Relaxed structures: Im-3m Fe(111) on Fm-3m Li2Te(111)

4 cells of Fe(111) on 3 of Li2Te(111), with [1-10] along [1-21]; the film is strained by −1.7% and −1.7% in the plane and +1.8% along its normal. The learned potential PET-MAD placed the film on the substrate, for up to three pairs of terminations. DFT then relaxed up to 6 Å on each side of the interface, with the rest of the substrate held and the rest of the film rigid, and the same atoms of each slab alone.

The interface (Fe56Li30Te15), relaxed in r2SCAN+rVV10:
101
Lattice="0 7.9413 0 -6.8773 -3.9706 0 0 0 43.2" pbc="T T F"
Li -6.871 1.327 7.201
Li -2.286 1.327 7.201
Li -4.578 5.297 7.201
Te -6.872 -1.322 7.869
Te -4.58 2.649 7.869
Te -2.288 6.619 7.869
Li -6.87 -3.966 8.834
Li -4.577 0.005 8.834
Li -2.285 3.975 8.834
Li -2.293 -1.324 10.68
Li -4.586 2.646 10.68
Li -0.001 2.646 10.68
Te -4.585 0 11.618
Te 0 0 11.618
Te -2.292 3.971 11.618
Li -4.585 -2.647 12.554
Li -2.292 1.324 12.554
Li 0 5.294 12.554
Li -4.585 0 14.425
Li 0 0 14.425
Li -2.292 3.971 14.425
Te -4.585 -2.647 15.361
Te -2.292 1.324 15.361
Te 0 5.294 15.361
Li -2.292 -1.324 16.297
Li -4.585 2.647 16.297
Li 0 2.647 16.297
Li -4.585 -2.647 18.169
Li -2.292 1.324 18.169
Li 0 5.294 18.169
Te -6.853 -1.363 19.116
Te -2.295 -1.325 19.095
Te -4.592 2.602 19.067
Li -2.287 3.952 19.88
Li -4.579 -0.061 20.069
Li -6.873 3.911 20.059
Li -4.679 2.482 21.784
Li -2.238 6.529 21.936
Li -6.85 -1.516 21.959
Te -2.243 3.854 22.586
Te -6.873 3.795 22.901
Te -4.498 -0.157 23.03
Li -4.456 4.982 23.519
Li -0.044 4.668 24.022
Li -3.476 2.197 24.232
Fe -2.178 0.137 25.222
Fe -5.927 2.774 25.228
Fe -2.345 4.327 25.288
Fe -5.732 -1.614 25.353
Fe -4.616 0.461 25.916
Fe -1.21 2.302 26.038
Fe -4.567 4.358 26.21
Fe -1.147 6.225 26.188
Fe -3.477 -1.57 26.788
Fe -0.046 0.391 26.849
Fe -3.455 2.343 26.84
Fe -0.001 4.264 26.794
Fe -5.746 -1.62 27.736
Fe -2.329 0.349 27.688
Fe -5.763 2.347 27.681
Fe -2.309 4.326 27.726
Fe -4.607 0.371 28.505
Fe -1.173 2.327 28.543
Fe -4.61 4.329 28.59
Fe -1.172 6.312 28.576
Fe -3.466 -1.617 29.377
Fe -0.028 0.355 29.391
Fe -3.464 2.333 29.379
Fe -0.018 4.32 29.374
Fe -5.756 -1.623 30.229
Fe -2.321 0.359 30.218
Fe -5.752 2.337 30.216
Fe -2.314 4.325 30.222
Fe -4.608 0.357 31.039
Fe -1.169 2.342 31.039
Fe -4.608 4.327 31.039
Fe -1.169 6.312 31.039
Fe -3.462 -1.629 31.878
Fe -0.023 0.357 31.878
Fe -3.462 2.342 31.878
Fe -0.023 4.327 31.878
Fe -5.754 -1.629 32.717
Fe -2.316 0.357 32.717
Fe -5.754 2.342 32.717
Fe -2.316 4.327 32.717
Fe -4.608 0.357 33.556
Fe -1.169 2.342 33.556
Fe -4.608 4.327 33.556
Fe -1.169 6.312 33.556
Fe -3.462 -1.629 34.396
Fe -0.023 0.357 34.396
Fe -3.462 2.342 34.396
Fe -0.023 4.327 34.396
Fe -5.754 -1.629 35.235
Fe -2.316 0.357 35.235
Fe -5.754 2.342 35.235
Fe -2.316 4.327 35.235
Fe -4.608 0.357 36.074
Fe -1.169 2.342 36.074
Fe -4.608 4.327 36.074
Fe -1.169 6.312 36.074

The strained slab of Im-3m Fe(111) alone (Fe56), relaxed in r2SCAN+rVV10:
56
Lattice="0 7.9413 0 -6.8773 -3.9706 0 0 0 24" pbc="T T F"
Fe -5.733 -1.736 6.672
Fe -2.294 0.249 6.672
Fe -5.733 2.234 6.672
Fe -2.294 4.22 6.672
Fe -4.596 0.231 7.482
Fe -1.157 2.216 7.482
Fe -4.596 4.202 7.482
Fe -1.157 6.187 7.482
Fe -3.453 -1.761 8.152
Fe -0.015 0.225 8.152
Fe -3.453 2.21 8.152
Fe -0.015 4.195 8.152
Fe -5.744 -1.759 9.1
Fe -2.306 0.227 9.1
Fe -5.744 2.212 9.1
Fe -2.306 4.197 9.1
Fe -4.599 0.225 9.926
Fe -1.161 2.21 9.926
Fe -4.599 4.196 9.926
Fe -1.161 6.181 9.926
Fe -3.452 -1.758 10.752
Fe -0.013 0.227 10.752
Fe -3.452 2.213 10.752
Fe -0.013 4.198 10.752
Fe -5.743 -1.755 11.61
Fe -2.304 0.23 11.61
Fe -5.743 2.215 11.61
Fe -2.304 4.2 11.61
Fe -4.595 0.232 12.42
Fe -1.156 2.218 12.42
Fe -4.595 4.203 12.42
Fe -1.156 6.188 12.42
Fe -3.449 -1.753 13.259
Fe -0.01 0.232 13.259
Fe -3.449 2.218 13.259
Fe -0.01 4.203 13.259
Fe -5.741 -1.753 14.098
Fe -2.303 0.232 14.098
Fe -5.741 2.218 14.098
Fe -2.303 4.203 14.098
Fe -4.595 0.232 14.937
Fe -1.156 2.218 14.937
Fe -4.595 4.203 14.937
Fe -1.156 6.188 14.937
Fe -3.449 -1.753 15.776
Fe -0.01 0.232 15.776
Fe -3.449 2.218 15.776
Fe -0.01 4.203 15.776
Fe -5.741 -1.753 16.616
Fe -2.303 0.232 16.616
Fe -5.741 2.218 16.616
Fe -2.303 4.203 16.616
Fe -4.595 0.232 17.455
Fe -1.156 2.218 17.455
Fe -4.595 4.203 17.455
Fe -1.156 6.188 17.455
